Relaxed structures from a DFT study of one Ar atom in amorphous silicon oxycarbide with 9% C and no H (modelled as Si42C10O64)

They can include metastable forms, forms that only their symmetry keeps from distorting, and reference structures, such as a clean host or a free molecule. Many lattices were held, and may come from another functional. Learned potentials proposed many of the starting structures, and made any amorphous part.

A cell of the film with one added Ar (1 Ar, 10 C, 64 O and 42 Si atoms), relaxed in r2SCAN+rVV10:
117
Lattice="11.471 -0.129 0.153 -0.1281 11.8684 0.2918 0.1527 0.2932 11.757" pbc="T T T"
Si 3.914 5.416 0.251
O 7.384 7.16 0.336
O 10.334 5.062 0.386
O 3.363 6.911 0.409
Si 11.156 6.412 0.506
O 10.132 7.569 1.052
Si 3.755 8.274 1.178
O 6.832 0.251 1.336
O 8.423 3.723 1.405
O 0.853 6.341 1.442
O 4.162 4.684 1.69
O 5.302 8.097 1.715
Si 6.786 7.385 1.834
O 2.558 8.298 2.309
Si 9.719 7.378 2.633
Si 8.27 4.687 2.72
Si 1.323 7.241 2.686
C 6.662 5.734 2.759
O 9.503 5.755 2.841
Si 5.108 4.786 3.029
C 8.052 8.06 3.198
Si 6.856 11.753 3.22
O 8.275 10.941 3.361
C 11.306 7.99 3.527
O 0.043 11.456 3.494
O 5.532 3.337 3.619
O 5.643 10.652 3.562
O 1.807 6.074 3.711
O 8.472 3.617 3.921
Si 0.043 9.903 4.012
O 10.304 1.55 4.122
Si 6.87 6.89 4.192
O 4.284 5.514 4.251
Si 8.402 9.568 4.274
Si 0.099 0.72 4.406
C 7.179 1.134 4.444
O 5.639 7.963 4.439
Si 8.838 2.185 4.586
O 1.605 1.276 4.722
O 4.24 1.358 4.659
Si 5.596 2.257 4.836
Si 2.965 6.224 4.818
Si 5.609 9.57 4.807
O 1.47 9.923 4.889
O 3.04 7.824 5.081
C 9.992 9.495 5.195
Si 10.688 7.722 5.312
O 7.131 5.944 5.493
Si 2.943 1.278 5.646
O 9.693 6.448 5.59
C 7.165 9.848 5.683
Si 1.994 8.773 5.905
O 4.447 9.964 5.87
O 9.174 2.58 6.12
Si 7.204 11.666 6.112
O 2.469 5.621 6.243
O 11.135 11.751 6.291
O 5.389 3.01 6.351
Si 8.37 6.139 6.516
C 0.511 7.864 6.464
O 2.881 2.587 6.62
Si 9.927 10.709 6.585
O 3.387 0.142 6.774
O 6.113 0.128 6.821
O 8.673 11.726 6.81
Si 1.284 6.29 7.128
O 0.046 5.251 7.194
O 8.078 7.588 7.182
Si 7.08 8.827 7.254
O 2.75 9.025 7.341
O 5.532 8.237 7.415
Si 4.329 9.346 7.42
Si 4.185 2.928 7.549
Si 9.012 2.978 7.647
C 8.698 4.855 7.821
O 10.107 9.772 7.885
Si 4.632 11.986 8.016
Si 11.024 8.457 8.063
O 7.768 2.1 8.219
Si 10.317 5.55 8.371
O 10.331 2.612 8.563
O 3.577 4.034 8.61
O 1.852 6.684 8.615
O 10.211 7.15 8.609
O 7.368 9.692 8.624
C 4.848 1.612 8.759
O 0.565 9.06 9.046
C 4.651 10.402 8.954
Si 6.524 2.311 9.239
O 6.335 3.947 9.239
Si 7.604 4.972 9.328
O 7.22 6.526 9.531
O 1.21 3.35 9.638
O 10.792 4.892 9.74
Si 1.501 7.896 9.656
Si 11.082 3.298 9.84
Si 6.25 9.954 9.783
Si 2.738 3.758 9.995
O 2.757 8.753 10.114
Si 3.89 1.109 10.323
Si 3.443 10.18 10.401
O 2.752 11.68 10.426
O 5.863 8.526 10.473
O 7.04 1.748 10.688
O 8.353 4.517 10.676
O 3.188 2.447 10.836
O 0.622 7.236 10.798
Ar 10.118 11.461 10.764
Si 6.521 7.113 10.855
O 3.011 4.966 11.035
O 6.741 10.985 10.963
O 10.345 2.922 11.256
O 5.518 5.93 11.314
Si 6.499 0.47 11.543
O 4.893 0.62 11.5
Si 9.447 4.188 11.81
O 3.891 9.877 11.969

A cell of the film (10 C, 64 O and 42 Si atoms), relaxed in r2SCAN+rVV10:
116
Lattice="11.7218 -0.2661 -0.0354 -0.2665 11.6506 -0.3247 -0.0356 -0.3248 11.7668" pbc="T T T"
Si 9.348 10.248 -0.113
O 9.822 6.559 0.361
O 7.287 6.342 0.943
Si 1.513 8.668 0.968
Si 8.972 3.237 1.122
O 10.195 2.168 1.181
O 1.461 10.221 1.39
Si 1.721 0.161 1.548
Si 6.45 1.571 1.505
O 2.939 8.049 1.516
O 9.252 10.095 1.503
Si 8.808 6.285 1.628
O 0.252 7.973 1.711
O 7.63 2.612 1.752
O 6.928 0.134 2.057
O 0.393 0.87 2.127
O 2.937 0.847 2.3
Si 11.172 1.833 2.402
O 5.184 2.036 2.391
C 9.213 4.605 2.426
O 0.122 3.556 2.825
C 9.247 7.554 2.903
Si 8.682 9.423 2.879
Si 11.123 7.449 3.035
O 7.048 9.672 3.011
Si 3.317 8.028 3.097
Si 6.252 11.093 3.144
Si 4.165 1.13 3.276
O 4.629 11.337 3.262
Si 10.883 4.468 3.419
O 11.544 5.94 3.534
O 10.146 1.385 3.569
O 4.791 8.454 3.625
O 2.959 6.593 3.752
O 2.416 9.153 3.757
O 6.844 7.052 3.909
O 9.24 10.298 4.138
Si 8.486 4.009 4.178
O -0.14 8.803 4.173
O 1.123 11.224 4.283
O 7.624 2.642 4.357
Si 8.375 6.862 4.446
O 3.719 1.995 4.583
Si 1.174 9.63 4.598
O 7.016 0.168 4.838
Si 5.714 7.806 4.792
C 10.174 3.773 4.995
Si 10.447 1.987 5.055
O 0.294 1.878 5.334
O 2.826 4.534 5.263
Si 3.122 6.131 5.31
O 5.336 3.936 5.35
Si 7.586 1.504 5.534
C 8.015 5.297 5.489
O 8.985 7.946 5.474
Si 3.846 3.292 5.556
Si 9.393 10.92 5.634
Si 0.756 0.415 5.82
C 4.854 6.629 5.899
O 6.535 8.745 5.886
O 10.973 10.878 5.989
Si 6.095 5.195 6.089
C 9.273 1.071 6.154
O 1.449 9.466 6.171
O 2.054 6.931 6.281
Si 9.564 4.551 6.572
Si 8.021 8.596 6.59
O 6.673 2.094 6.749
O 8.592 10.085 6.799
O 1.724 0.61 7.079
O 3.532 2.88 7.093
Si 2.026 8.342 7.15
O 10.86 5.262 7.365
O 3.596 8.652 7.518
Si 4.59 7.374 7.597
O 8.221 7.489 7.775
Si 9.681 1.658 7.861
C 6.256 4.878 7.928
Si 7.036 3.156 7.951
C 8.892 3.382 7.96
O 1.344 4.09 8.033
O 11.317 1.577 8.058
Si 2.682 3.241 8.437
O 3.774 6.225 8.435
Si 0.973 1.018 8.455
O 5.941 7.56 8.496
O 1.118 8.419 8.48
Si 0.147 5.017 8.616
Si 7.204 6.45 8.552
O 0.433 11.324 8.995
O 9.069 0.765 9.084
Si 4.759 5.147 9.143
O 2.063 1.955 9.203
O 6.462 2.414 9.287
O 1.004 6.099 9.448
O 3.77 3.904 9.456
Si 9.205 4.053 9.705
O 10.84 4.183 9.734
Si 0.618 7.617 9.792
O 10.724 7.366 9.903
C 8.185 5.776 10.014
O 5.392 5.864 10.498
Si 9.457 1.001 10.665
Si 9.384 7.032 10.747
O 11.081 0.941 10.792
Si 6.864 2.5 10.844
Si 0.29 -0.118 10.87
C 8.711 2.72 11.007
O 1.357 8.132 11.137
O 8.724 8.515 11.05
O 10.877 10.051 11.166
Si 6.776 5.417 11.261
O 8.878 -0.339 11.456
O 6.354 3.873 11.535
O 1.645 0.118 11.719
O 6.183 1.266 11.659

A cell of the film with one added Ar (1 Ar, 10 C, 64 O and 42 Si atoms), relaxed in r2SCAN+rVV10:
117
Lattice="11.7218 -0.2661 -0.0354 -0.2665 11.6506 -0.3247 -0.0356 -0.3248 11.7668" pbc="T T T"
Si 9.346 10.248 -0.114
O 9.821 6.559 0.359
O 7.287 6.344 0.941
Si 1.513 8.665 0.966
Si 8.97 3.237 1.121
O 10.191 2.166 1.181
O 1.461 10.219 1.39
Si 1.721 0.158 1.547
Si 6.449 1.571 1.505
O 2.936 8.041 1.515
O 9.252 10.094 1.502
Si 8.808 6.286 1.627
O 0.251 7.971 1.708
O 7.627 2.616 1.752
O 6.932 0.138 2.059
O 0.392 0.867 2.125
O 2.935 0.845 2.301
Si 11.17 1.831 2.401
O 5.182 2.036 2.39
C 9.212 4.605 2.425
O 0.12 3.553 2.822
C 9.248 7.554 2.902
Si 8.683 9.422 2.878
Si 11.124 7.448 3.034
O 7.049 9.671 3.009
Si 3.318 8.026 3.095
Si 6.252 11.093 3.143
Si 4.164 1.129 3.275
O 4.629 11.335 3.258
Si 10.883 4.467 3.418
O 11.544 5.939 3.533
O 10.145 1.383 3.569
O 4.793 8.452 3.621
O 2.96 6.591 3.752
O 2.418 9.152 3.755
O 6.846 7.051 3.908
O 9.24 10.297 4.137
Si 8.486 4.008 4.177
O -0.138 8.802 4.171
O 1.126 11.224 4.282
O 7.624 2.641 4.357
Si 8.376 6.861 4.444
O 3.719 1.994 4.583
Si 1.176 9.63 4.595
O 7.016 0.167 4.839
Si 5.715 7.806 4.789
C 10.174 3.773 4.994
Si 10.447 1.986 5.054
O 0.294 1.878 5.333
O 2.827 4.534 5.264
Si 3.123 6.131 5.311
O 5.336 3.936 5.35
Si 7.586 1.503 5.534
C 8.015 5.296 5.488
O 8.987 7.944 5.473
Si 3.846 3.292 5.556
Si 9.395 10.92 5.633
Si 0.758 0.415 5.819
C 4.855 6.63 5.898
O 6.537 8.744 5.883
O 10.975 10.878 5.987
Si 6.095 5.196 6.088
C 9.273 1.07 6.154
O 1.452 9.468 6.169
O 2.056 6.933 6.281
Si 9.563 4.55 6.57
Si 8.024 8.594 6.588
O 6.673 2.094 6.75
O 8.596 10.083 6.798
O 1.724 0.611 7.079
O 3.533 2.881 7.094
Si 2.028 8.344 7.149
O 10.859 5.262 7.363
O 3.598 8.655 7.519
Si 4.592 7.376 7.596
O 8.222 7.487 7.773
Si 9.68 1.657 7.861
C 6.256 4.878 7.928
Si 7.035 3.157 7.95
C 8.892 3.382 7.96
O 1.343 4.09 8.032
O 11.316 1.578 8.058
Si 2.681 3.242 8.437
O 3.775 6.228 8.433
Si 0.973 1.018 8.455
O 5.943 7.562 8.494
O 1.119 8.422 8.479
Si 0.146 5.018 8.614
Si 7.204 6.45 8.551
O 0.433 11.325 8.995
O 9.068 0.765 9.084
Si 4.758 5.149 9.143
O 2.062 1.956 9.203
O 6.46 2.415 9.287
O 1.003 6.101 9.443
O 3.767 3.908 9.456
Si 9.204 4.053 9.705
O 10.84 4.184 9.733
Si 0.618 7.619 9.789
O 10.723 7.368 9.901
C 8.184 5.776 10.013
O 5.391 5.868 10.497
Si 9.456 1.001 10.665
Si 9.383 7.032 10.745
O 11.079 0.941 10.793
Si 6.863 2.502 10.844
Si 0.289 -0.119 10.869
C 8.71 2.72 11.006
O 8.721 8.515 11.049
O 1.358 8.132 11.135
Ar 4.725 9.658 11.152
O 10.875 10.05 11.163
Si 6.775 5.42 11.26
O 8.875 -0.34 11.455
O 6.353 3.876 11.534
O 1.644 0.116 11.717
O 6.181 1.268 11.659

A cell of the film with one added Ar (1 Ar, 10 C, 64 O and 42 Si atoms), relaxed in r2SCAN+rVV10:
117
Lattice="11.7218 -0.2661 -0.0354 -0.2665 11.6506 -0.3247 -0.0356 -0.3248 11.7668" pbc="T T T"
Si 9.348 10.248 -0.112
O 9.821 6.558 0.361
Ar 2.685 4.465 0.86
O 7.286 6.342 0.943
Si 1.515 8.666 0.966
Si 8.97 3.237 1.123
O 10.192 2.168 1.183
O 1.459 10.22 1.388
Si 1.719 0.16 1.548
Si 6.448 1.572 1.506
O 2.944 8.052 1.513
O 9.254 10.095 1.504
Si 8.808 6.285 1.629
O 0.256 7.968 1.71
O 7.628 2.613 1.754
O 6.927 0.136 2.057
O 0.39 0.868 2.128
O 2.934 0.845 2.301
Si 11.168 1.831 2.405
O 5.181 2.038 2.389
C 9.212 4.604 2.427
O 0.118 3.551 2.829
C 9.248 7.554 2.903
Si 8.684 9.423 2.88
Si 11.126 7.447 3.034
O 7.05 9.673 3.011
Si 3.32 8.03 3.094
Si 6.252 11.094 3.145
Si 4.164 1.13 3.275
O 4.629 11.338 3.261
Si 10.882 4.467 3.421
O 11.545 5.938 3.534
O 10.143 1.382 3.571
O 4.794 8.455 3.624
O 2.961 6.595 3.748
O 2.418 9.154 3.755
O 6.846 7.052 3.908
O 9.241 10.297 4.14
Si 8.485 4.009 4.179
O -0.138 8.802 4.17
O 1.124 11.225 4.283
O 7.623 2.641 4.359
Si 8.376 6.861 4.446
O 3.717 1.996 4.581
Si 1.175 9.63 4.596
O 7.015 0.168 4.839
Si 5.716 7.806 4.791
C 10.172 3.773 4.997
Si 10.446 1.986 5.056
O 0.293 1.878 5.335
O 5.335 3.936 5.35
O 2.826 4.535 5.258
Si 3.123 6.132 5.307
Si 7.586 1.504 5.535
C 8.015 5.297 5.489
O 8.987 7.944 5.474
Si 3.844 3.294 5.553
Si 9.395 10.92 5.635
Si 0.757 0.415 5.821
C 4.854 6.63 5.897
O 6.538 8.744 5.885
O 10.974 10.878 5.99
Si 6.095 5.196 6.088
C 9.272 1.07 6.157
O 1.45 9.467 6.169
O 2.054 6.932 6.277
Si 9.563 4.55 6.573
Si 8.024 8.594 6.59
O 6.672 2.094 6.751
O 8.595 10.083 6.801
O 1.724 0.612 7.08
O 3.529 2.881 7.09
Si 2.026 8.342 7.148
O 10.858 5.262 7.366
O 3.596 8.653 7.516
Si 4.591 7.375 7.595
O 8.223 7.487 7.775
Si 9.68 1.658 7.863
C 6.256 4.878 7.927
Si 7.035 3.157 7.951
C 8.891 3.382 7.961
O 1.342 4.091 8.032
O 11.316 1.578 8.059
Si 2.681 3.242 8.435
O 3.774 6.226 8.433
Si 0.973 1.019 8.456
O 5.942 7.561 8.494
O 1.118 8.418 8.478
Si 0.145 5.017 8.617
Si 7.204 6.45 8.552
O 0.433 11.326 8.996
O 9.068 0.765 9.085
Si 4.758 5.149 9.142
O 2.062 1.957 9.204
O 6.46 2.416 9.288
O 1.004 6.098 9.448
O 3.771 3.904 9.451
Si 9.204 4.053 9.706
O 10.839 4.183 9.736
Si 0.618 7.616 9.791
O 10.724 7.365 9.903
C 8.183 5.776 10.015
O 5.389 5.865 10.498
Si 9.456 1.002 10.667
Si 9.383 7.031 10.747
O 11.079 0.943 10.794
Si 6.862 2.502 10.845
Si 0.289 -0.116 10.87
C 8.709 2.72 11.008
O 1.359 8.132 11.135
O 8.724 8.515 11.051
O 10.877 10.052 11.165
Si 6.773 5.418 11.262
O 8.877 -0.339 11.458
O 6.351 3.874 11.537
O 1.644 0.121 11.719
O 6.18 1.267 11.659

A cell of the film with one added Ar (1 Ar, 10 C, 64 O and 42 Si atoms), relaxed in r2SCAN+rVV10:
117
Lattice="11.7218 -0.2661 -0.0354 -0.2665 11.6506 -0.3247 -0.0356 -0.3248 11.7668" pbc="T T T"
Si 9.345 10.248 -0.111
O 9.821 6.559 0.362
O 7.287 6.35 0.945
Si 1.513 8.667 0.967
Si 8.973 3.235 1.127
O 10.197 2.168 1.184
O 1.459 10.22 1.393
Si 6.45 1.569 1.513
O 2.941 8.049 1.513
O 9.25 10.094 1.505
Si 1.722 0.16 1.552
Si 8.808 6.286 1.631
O 0.255 7.968 1.711
O 7.635 2.605 1.76
O 6.924 0.129 2.061
O 0.396 0.87 2.133
O 2.94 0.842 2.302
Si 11.173 1.834 2.407
O 5.186 2.034 2.401
C 9.212 4.604 2.43
O 0.123 3.556 2.829
C 9.249 7.554 2.906
Si 8.684 9.422 2.882
Si 11.125 7.449 3.036
O 7.05 9.67 3.018
Si 3.32 8.025 3.094
Si 6.252 11.09 3.151
Si 4.165 1.127 3.283
O 4.629 11.334 3.271
Si 10.883 4.469 3.423
O 11.544 5.94 3.538
O 10.147 1.385 3.573
O 4.794 8.45 3.623
O 2.962 6.589 3.747
O 2.418 9.149 3.756
O 6.847 7.049 3.91
O 9.244 10.298 4.14
Si 8.487 4.007 4.182
O -0.138 8.806 4.171
O 1.132 11.226 4.285
O 7.625 2.64 4.365
Si 8.377 6.86 4.449
O 3.716 1.991 4.589
Si 1.177 9.63 4.596
O 7.017 0.166 4.845
Si 5.716 7.804 4.791
C 10.175 3.773 5
Si 10.449 1.987 5.059
O 0.297 1.878 5.337
O 2.827 4.531 5.262
Si 3.123 6.128 5.307
O 5.336 3.931 5.354
Si 7.588 1.501 5.541
C 8.016 5.296 5.492
O 8.987 7.943 5.478
Si 3.845 3.29 5.56
Si 9.399 10.919 5.635
Si 0.762 0.416 5.822
C 4.853 6.626 5.897
O 6.538 8.743 5.885
O 10.979 10.878 5.989
Si 6.095 5.193 6.089
C 9.276 1.07 6.159
O 1.451 9.465 6.17
O 2.051 6.928 6.275
Si 9.564 4.551 6.576
Si 8.023 8.595 6.592
O 6.675 2.09 6.759
O 8.601 10.082 6.8
O 1.727 0.61 7.083
O 3.532 2.882 7.098
Si 2.022 8.337 7.147
O 10.859 5.262 7.369
O 3.592 8.644 7.518
Si 4.588 7.367 7.595
O 8.219 7.491 7.78
Si 9.683 1.658 7.865
C 6.257 4.877 7.928
Si 7.037 3.158 7.955
C 8.893 3.382 7.964
O 1.343 4.09 8.038
O 11.319 1.577 8.061
Si 2.681 3.241 8.442
O 3.771 6.217 8.432
Si 0.974 1.017 8.459
O 5.937 7.551 8.497
O 1.113 8.416 8.476
Ar 5.794 10.881 8.52
Si 0.146 5.017 8.621
Si 7.203 6.448 8.553
O 0.433 11.323 8.999
O 9.07 0.766 9.088
Si 4.759 5.144 9.144
O 2.062 1.955 9.208
O 6.459 2.429 9.298
O 3.769 3.902 9.461
O 1.003 6.099 9.452
Si 9.204 4.052 9.71
O 10.84 4.183 9.739
Si 0.616 7.618 9.792
O 10.721 7.367 9.904
C 8.183 5.775 10.017
O 5.391 5.86 10.5
Si 9.456 1.001 10.669
Si 9.381 7.032 10.749
O 11.079 0.941 10.796
Si 0.289 -0.119 10.873
Si 6.863 2.506 10.855
C 8.71 2.72 11.013
O 1.356 8.136 11.135
O 8.721 8.515 11.052
O 10.874 10.051 11.168
Si 6.775 5.42 11.266
O 8.875 -0.339 11.459
O 6.357 3.876 11.552
O 1.643 0.118 11.722
O 6.179 1.27 11.666

A cell of the film with one added Ar (1 Ar, 10 C, 64 O and 42 Si atoms), relaxed in r2SCAN+rVV10:
117
Lattice="11.7218 -0.2661 -0.0354 -0.2665 11.6506 -0.3247 -0.0356 -0.3248 11.7668" pbc="T T T"
Si 9.347 10.248 -0.111
O 9.822 6.558 0.36
O 7.289 6.349 0.944
Si 1.515 8.667 0.965
Si 8.976 3.236 1.126
O 10.198 2.167 1.184
O 1.46 10.22 1.391
Si 1.723 0.16 1.55
Si 6.453 1.571 1.513
O 2.942 8.05 1.511
O 9.253 10.095 1.506
Si 8.809 6.286 1.629
O 0.256 7.968 1.708
O 7.635 2.611 1.76
O 6.931 0.133 2.061
O 0.397 0.869 2.131
O 2.941 0.843 2.301
Si 11.174 1.833 2.406
O 5.188 2.035 2.4
C 9.215 4.605 2.429
O 0.124 3.556 2.828
C 9.25 7.554 2.904
Si 8.685 9.422 2.882
Si 11.127 7.449 3.033
O 7.051 9.67 3.015
Si 3.32 8.026 3.093
Si 6.254 11.091 3.149
Si 4.167 1.126 3.28
O 4.631 11.333 3.265
Si 10.885 4.469 3.422
O 11.546 5.941 3.536
O 10.148 1.385 3.572
O 4.794 8.45 3.622
O 2.961 6.589 3.745
O 2.419 9.15 3.754
O 6.848 7.05 3.909
O 9.243 10.298 4.14
Si 8.489 4.008 4.181
O -0.138 8.806 4.167
O 1.129 11.225 4.285
O 7.626 2.641 4.363
Si 8.378 6.861 4.447
O 3.719 1.988 4.588
Si 1.177 9.63 4.594
O 7.017 0.167 4.843
Si 5.715 7.802 4.79
C 10.176 3.773 4.998
Si 10.449 1.986 5.058
O 0.296 1.877 5.337
O 2.828 4.529 5.257
Si 3.122 6.126 5.304
O 5.337 3.929 5.353
Si 7.588 1.503 5.539
C 8.017 5.296 5.49
O 8.986 7.945 5.475
Si 3.846 3.288 5.558
Si 9.396 10.92 5.636
Si 0.76 0.414 5.823
C 4.854 6.623 5.893
O 6.535 8.741 5.885
O 10.976 10.877 5.991
Si 6.096 5.191 6.087
C 9.275 1.07 6.158
O 1.449 9.463 6.167
O 2.049 6.924 6.271
Si 9.566 4.551 6.574
Si 8.021 8.595 6.59
O 6.676 2.091 6.757
O 8.592 10.084 6.8
O 1.726 0.61 7.083
O 3.531 2.881 7.096
Si 2.022 8.333 7.143
O 10.86 5.264 7.367
O 3.592 8.637 7.507
Si 4.59 7.364 7.592
O 8.22 7.489 7.777
Si 9.681 1.658 7.864
C 6.258 4.878 7.927
Si 7.039 3.158 7.954
C 8.895 3.383 7.963
O 1.345 4.093 8.033
O 11.316 1.576 8.061
Si 2.681 3.241 8.44
O 3.774 6.216 8.431
Si 0.973 1.017 8.459
O 5.938 7.558 8.492
O 1.116 8.415 8.474
Si 0.147 5.018 8.618
Si 7.203 6.45 8.552
Ar 4.626 -0.212 9.041
O 0.434 11.323 8.998
O 9.068 0.766 9.087
Si 4.76 5.142 9.143
O 2.055 1.96 9.209
O 6.466 2.428 9.297
O 3.771 3.9 9.459
O 1.004 6.099 9.45
Si 9.206 4.053 9.708
O 10.842 4.184 9.736
Si 0.618 7.618 9.79
O 10.723 7.367 9.902
C 8.184 5.776 10.015
O 5.393 5.861 10.497
Si 9.457 1.001 10.668
Si 9.384 7.032 10.748
O 11.081 0.941 10.795
Si 0.291 -0.118 10.872
Si 6.867 2.506 10.854
C 8.713 2.721 11.012
O 1.358 8.137 11.133
O 8.724 8.515 11.052
O 10.876 10.051 11.168
Si 6.777 5.42 11.264
O 8.876 -0.339 11.458
O 6.358 3.877 11.548
O 1.646 0.119 11.721
O 6.185 1.271 11.667

A cell of the film with one added Ar (1 Ar, 10 C, 64 O and 42 Si atoms), relaxed in r2SCAN+rVV10:
117
Lattice="11.7218 -0.2661 -0.0354 -0.2665 11.6506 -0.3247 -0.0356 -0.3248 11.7668" pbc="T T T"
Si 9.366 10.27 -0.109
O 9.841 6.58 0.364
Ar 2.783 4.506 0.884
O 7.306 6.37 0.947
Si 1.536 8.693 0.97
Si 8.995 3.258 1.127
O 10.228 2.201 1.181
O 1.476 10.245 1.396
Si 6.472 1.59 1.512
O 2.968 8.082 1.515
O 9.271 10.118 1.507
Si 1.743 0.186 1.551
Si 8.828 6.309 1.633
O 0.282 7.986 1.714
O 7.661 2.62 1.76
O 6.94 0.148 2.056
O 0.421 0.9 2.136
O 2.965 0.869 2.295
Si 11.198 1.863 2.408
O 5.211 2.061 2.402
C 9.231 4.628 2.432
O 0.145 3.583 2.837
C 9.269 7.578 2.906
Si 8.703 9.445 2.883
Si 11.146 7.473 3.037
O 7.069 9.693 3.017
Si 3.343 8.053 3.097
Si 6.269 11.113 3.149
Si 4.186 1.153 3.28
O 4.647 11.359 3.269
Si 10.904 4.495 3.428
O 11.563 5.966 3.544
O 10.166 1.413 3.57
O 4.815 8.479 3.627
O 2.99 6.613 3.745
O 2.437 9.169 3.764
O 6.867 7.074 3.911
O 9.261 10.321 4.141
Si 8.506 4.033 4.184
O -0.12 8.833 4.17
O 1.152 11.249 4.288
O 7.643 2.666 4.364
Si 8.397 6.884 4.449
O 3.734 2.018 4.585
Si 1.195 9.655 4.6
O 7.037 0.191 4.84
Si 5.737 7.829 4.793
C 10.193 3.798 5.003
Si 10.467 2.011 5.058
O 0.315 1.902 5.335
O 2.846 4.558 5.26
Si 3.146 6.154 5.306
O 5.355 3.957 5.353
Si 7.606 1.527 5.538
C 8.034 5.321 5.494
O 9.009 7.966 5.478
Si 3.863 3.315 5.558
Si 9.416 10.943 5.636
Si 0.78 0.441 5.822
C 4.875 6.652 5.899
O 6.559 8.766 5.888
O 10.996 10.903 5.989
Si 6.115 5.217 6.09
C 9.293 1.094 6.157
O 1.465 9.489 6.175
O 2.075 6.956 6.273
Si 9.583 4.574 6.579
Si 8.046 8.617 6.593
O 6.692 2.113 6.756
O 8.618 10.106 6.802
O 1.744 0.636 7.083
O 3.546 2.905 7.094
Si 2.045 8.362 7.149
O 10.877 5.286 7.375
O 3.615 8.674 7.517
Si 4.61 7.396 7.597
O 8.242 7.511 7.78
Si 9.699 1.68 7.865
C 6.276 4.901 7.93
Si 7.054 3.179 7.956
C 8.91 3.404 7.965
O 1.361 4.115 8.037
O 11.334 1.599 8.062
Si 2.699 3.264 8.44
O 3.793 6.247 8.435
Si 0.992 1.041 8.459
O 5.96 7.582 8.497
O 1.138 8.43 8.48
Si 0.164 5.038 8.626
Si 7.224 6.472 8.555
O 0.454 11.345 8.998
O 9.084 0.787 9.086
Si 4.779 5.17 9.143
O 2.079 1.979 9.208
O 6.476 2.443 9.295
O 3.791 3.926 9.454
O 1.021 6.115 9.466
Si 9.222 4.073 9.711
O 10.857 4.2 9.741
Si 0.639 7.637 9.797
O 10.744 7.389 9.908
C 8.203 5.798 10.019
O 5.411 5.883 10.501
Si 9.474 1.022 10.667
O 11.097 0.962 10.793
Si 9.403 7.054 10.751
Si 0.308 -0.097 10.872
Si 6.88 2.526 10.853
C 8.727 2.741 11.012
O 1.379 8.161 11.139
O 8.742 8.537 11.055
O 10.894 10.073 11.169
Si 6.794 5.441 11.268
O 8.895 -0.317 11.461
O 6.374 3.897 11.55
O 1.663 0.14 11.721
O 6.197 1.292 11.667

A cell of the film with one added Ar (1 Ar, 10 C, 64 O and 42 Si atoms), relaxed in r2SCAN+rVV10:
117
Lattice="11.7218 -0.2661 -0.0354 -0.2665 11.6506 -0.3247 -0.0356 -0.3248 11.7668" pbc="T T T"
Si 9.351 10.225 -0.098
O 9.819 6.533 0.372
O 7.286 6.302 0.955
Si 1.513 8.634 0.978
Si 8.939 3.228 1.145
O 10.099 2.092 1.232
O 1.442 10.184 1.411
Si 6.429 1.587 1.524
O 2.94 8.021 1.529
O 9.267 10.073 1.519
Si 1.704 0.124 1.568
Si 8.808 6.26 1.641
O 0.256 7.926 1.714
O 7.545 2.702 1.759
O 6.977 0.19 2.111
O 0.359 0.83 2.11
O 2.899 0.806 2.352
Si 11.133 1.783 2.415
O 5.133 2.017 2.379
C 9.217 4.585 2.445
O 0.091 3.509 2.81
C 9.251 7.53 2.914
Si 8.688 9.402 2.891
Si 11.129 7.415 3.042
O 7.054 9.667 3.001
Si 3.324 8.007 3.108
Si 6.27 11.093 3.16
Si 4.15 1.102 3.292
O 4.645 11.321 3.256
Si 10.882 4.436 3.426
O 11.549 5.905 3.544
O 10.153 1.328 3.614
O 4.801 8.427 3.631
O 2.96 6.573 3.765
O 2.431 9.138 3.771
O 6.853 7.029 3.919
Si 8.489 3.98 4.193
O -0.128 8.775 4.171
O 9.238 10.268 4.16
O 1.124 11.203 4.298
O 7.635 2.604 4.364
Si 8.382 6.835 4.458
O 3.725 1.965 4.608
Si 1.18 9.607 4.604
Si 5.721 7.781 4.8
O 7.017 0.134 4.877
C 10.179 3.744 5.008
Si 10.457 1.959 5.085
O 2.832 4.51 5.274
Si 3.126 6.107 5.322
O 0.306 1.859 5.365
O 5.34 3.913 5.362
C 8.018 5.269 5.502
O 8.996 7.914 5.488
Si 7.595 1.477 5.554
Si 3.851 3.269 5.573
Si 9.398 10.895 5.654
Si 0.764 0.391 5.841
C 4.859 6.606 5.908
O 6.546 8.72 5.892
O 10.978 10.854 6.006
Si 6.098 5.171 6.104
C 9.278 1.046 6.184
O 1.449 9.441 6.178
O 2.058 6.908 6.293
Si 9.568 4.525 6.585
Si 8.031 8.568 6.601
O 6.676 2.08 6.757
O 8.602 10.055 6.818
O 1.731 0.583 7.101
O 3.539 2.865 7.112
Si 2.028 8.32 7.16
O 10.863 5.238 7.377
O 3.599 8.633 7.525
Si 4.594 7.356 7.604
O 8.229 7.461 7.786
Si 9.687 1.636 7.888
C 6.257 4.855 7.946
Si 7.039 3.133 7.965
C 8.895 3.36 7.978
O 11.324 1.563 8.081
O 1.347 4.069 8.051
O 3.777 6.209 8.444
Si 0.98 1.001 8.475
Si 2.687 3.225 8.456
O 5.948 7.543 8.498
O 1.121 8.4 8.49
Si 0.148 4.996 8.63
Si 7.207 6.428 8.563
O 0.429 11.313 9.017
O 9.086 0.746 9.116
O 2.072 1.936 9.221
Si 4.76 5.136 9.161
O 6.47 2.367 9.29
O 3.771 3.893 9.476
O 1.005 6.08 9.458
Si 9.205 4.035 9.722
O 10.841 4.165 9.75
Si 0.62 7.598 9.802
O 10.726 7.346 9.918
C 8.185 5.757 10.026
O 5.391 5.871 10.509
Si 9.463 0.984 10.7
O 11.088 0.93 10.842
Si 6.862 2.475 10.848
Si 9.385 7.01 10.761
Si 0.294 -0.136 10.893
C 8.708 2.705 11.027
O 1.364 8.111 11.145
O 8.724 8.492 11.069
O 10.878 10.027 11.174
Si 6.772 5.4 11.265
Ar 5.085 9.427 11.385
O 8.877 -0.366 11.471
O 6.329 3.856 11.499
O 1.656 0.081 11.737
O 6.188 1.242 11.673
